Relaxed surfaces of Li5NbO5 (C2/m)

Miller indices refer to the conventional cell with roughly a = 9.9 Å, b = 4.1 Å, c = 5.9 Å, beta = 108.9°. A slab's termination, or an adsorbate's site, needn't be the most stable one. Unless it was free, the lattice is the bulk crystal's, which may come from another functional.

A (110) slab (20 Li, 4 Nb and 20 O atoms), relaxed in RPBE with the first 18 atoms held:
44
Lattice="5.9038 0 0 -2.6892 10.2271 0 0 0 22.244" pbc="T T F"
O 0.01 3.765 9.841
O 3.069 3.878 9.791
O 1.617 8.879 9.841
O -1.227 8.992 9.791
Li 1.612 2.652 10.323
Li 3.219 7.765 10.323
Li 4.369 2.46 10.406
Li 0.072 7.574 10.406
O 2.952 0.809 11.122
O -1.345 5.922 11.122
Li 3.142 4.271 11.838
Li -1.154 9.385 11.838
Li -0.004 4.079 11.921
Li 1.603 9.193 11.921
O 1.597 2.966 12.403
O 3.205 8.08 12.403
O 4.442 2.853 12.453
O 0.145 7.966 12.453
O 0.256 9.012 7.394
Li -1.095 7.674 8.02
Li 1.559 7.557 8.195
Li 0.037 2.246 8.448
Li 3.033 2.473 8.361
O 3.256 6.394 8.559
O 4.398 1.226 8.709
O 1.612 1.31 8.662
O 0.141 6.272 8.696
Nb 0.255 10.036 8.908
Li 1.622 5.064 9.093
Li 3.174 10.133 9.201
Nb -1.335 5.242 9.453
Nb 2.942 1.49 12.791
Li 1.648 6.825 13.043
Li -0.015 1.668 13.151
Nb -1.337 6.922 13.336
O 1.466 0.459 13.548
O 3.113 5.505 13.535
O -0.005 5.422 13.582
O 4.255 0.337 13.685
Li 1.57 4.485 13.796
Li 4.478 4.258 13.883
Li 3.262 9.401 14.049
Li 0.013 9.285 14.224
O -1.338 7.946 14.85

A (110) slab (20 Li, 4 Nb and 20 O atoms), relaxed in RPBE with the first 23 atoms held:
44
Lattice="5.9038 0 0 -2.6892 10.2271 0 0 0 22.244" pbc="T T F"
O 0.256 9.012 6.144
Li -1.095 7.674 6.77
Li 1.559 7.557 6.945
Li 3.033 2.473 7.111
Li 0.037 2.246 7.198
O 3.256 6.394 7.309
O 1.612 1.31 7.412
O 0.141 6.272 7.446
O 4.398 1.226 7.459
Nb 0.255 10.036 7.658
Li 1.622 5.064 7.843
Li 3.174 10.133 7.951
Nb -1.335 5.242 8.203
O 3.069 3.878 8.541
O -1.227 8.992 8.541
O 0.01 3.765 8.591
O 1.617 8.879 8.591
Li 1.612 2.652 9.073
Li 3.219 7.765 9.073
Li 4.369 2.46 9.156
Li 0.072 7.574 9.156
O 2.952 0.809 9.872
O -1.345 5.922 9.872
Li -1.19 9.364 10.503
Li 1.573 9.17 10.586
Li -0.005 4.126 10.743
Li 3.132 4.338 10.704
O 0.11 8.039 11.207
O 3.179 8.16 11.161
O 4.408 2.929 11.395
O 1.643 3.082 11.365
Nb 2.925 1.515 11.573
Li 1.612 6.901 11.838
Li -0.043 1.749 12.045
Nb -1.36 7.002 12.118
O 1.433 0.514 12.304
O 3.094 5.611 12.337
O -0.022 5.522 12.386
O 4.213 0.389 12.501
Li 4.456 4.353 12.735
Li 1.559 4.581 12.651
Li 3.224 9.466 12.781
Li -0.019 9.354 12.988
O -1.366 8.033 13.621

A (110) slab with H added as an adsorbate (1 H, 20 Li, 4 Nb and 20 O atoms, net moment 0.3 μB), relaxed in RPBE with the first 23 atoms held:
45
Lattice="5.9038 0 0 -2.6892 10.2271 0 0 0 22.244" pbc="T T F"
O 0.256 9.012 6.144
Li -1.095 7.674 6.77
Li 1.559 7.557 6.945
Li 3.033 2.473 7.111
Li 0.037 2.246 7.198
O 3.256 6.394 7.309
O 1.612 1.31 7.412
O 0.141 6.272 7.446
O 4.398 1.226 7.459
Nb 0.255 10.036 7.658
Li 1.622 5.064 7.843
Li 3.174 10.133 7.951
Nb -1.335 5.242 8.203
O 3.069 3.878 8.541
O -1.227 8.992 8.541
O 0.01 3.765 8.591
O 1.617 8.879 8.591
Li 1.612 2.652 9.073
Li 3.219 7.765 9.073
Li 4.369 2.46 9.156
Li 0.072 7.574 9.156
O 2.952 0.809 9.872
O -1.345 5.922 9.872
Li -1.171 9.383 10.498
Li 1.578 9.164 10.58
Li 3.093 4.25 10.718
Li 0.006 4.024 10.753
O 3.175 8.107 11.133
O 0.143 8.021 11.21
O 4.406 2.882 11.388
O 1.625 3.016 11.361
Nb 2.93 1.474 11.584
Nb -1.366 6.832 11.847
Li 1.599 6.833 11.843
Li -0.033 1.699 12.067
O 1.436 0.419 12.266
O -0.027 5.457 12.334
O 3.058 5.539 12.324
O 4.223 0.307 12.467
Li 1.548 4.474 12.7
Li 3.21 9.426 12.737
Li 4.429 4.272 12.801
Li 0 9.271 12.908
O -1.384 7.981 13.629
H -1.502 7.502 14.466

A (110) slab with H added as an adsorbate (1 H, 20 Li, 4 Nb and 20 O atoms, net moment 1 μB), relaxed in RPBE with the first 23 atoms held:
45
Lattice="5.9038 0 0 -2.6892 10.2271 0 0 0 22.244" pbc="T T F"
O 0.256 9.012 6.144
Li -1.095 7.674 6.77
Li 1.559 7.557 6.945
Li 3.033 2.473 7.111
Li 0.037 2.246 7.198
O 3.256 6.394 7.309
O 1.612 1.31 7.412
O 0.141 6.272 7.446
O 4.398 1.226 7.459
Nb 0.255 10.036 7.658
Li 1.622 5.064 7.843
Li 3.174 10.133 7.951
Nb -1.335 5.242 8.203
O 3.069 3.878 8.541
O -1.227 8.992 8.541
O 0.01 3.765 8.591
O 1.617 8.879 8.591
Li 1.612 2.652 9.073
Li 3.219 7.765 9.073
Li 4.369 2.46 9.156
Li 0.072 7.574 9.156
O 2.952 0.809 9.872
O -1.345 5.922 9.872
Li -1.193 9.364 10.505
Li 1.573 9.162 10.577
Li 3.092 4.331 10.693
Li -0.072 4.185 10.765
O 3.172 8.15 11.14
O 0.105 8.01 11.209
O 1.578 3.087 11.301
O 4.4 2.904 11.351
Nb 2.978 1.467 11.609
Li 1.625 6.92 11.804
Li 0.039 1.797 11.997
Nb -1.379 6.973 12.108
O 1.438 0.479 12.257
O 3.035 5.617 12.289
O -0.1 5.474 12.411
O 4.228 0.316 12.471
Li 1.515 4.599 12.706
Li 4.338 4.301 12.777
Li 3.233 9.444 12.763
Li -0.035 9.296 12.976
H 2.395 2.879 13.112
O -1.394 8.01 13.609
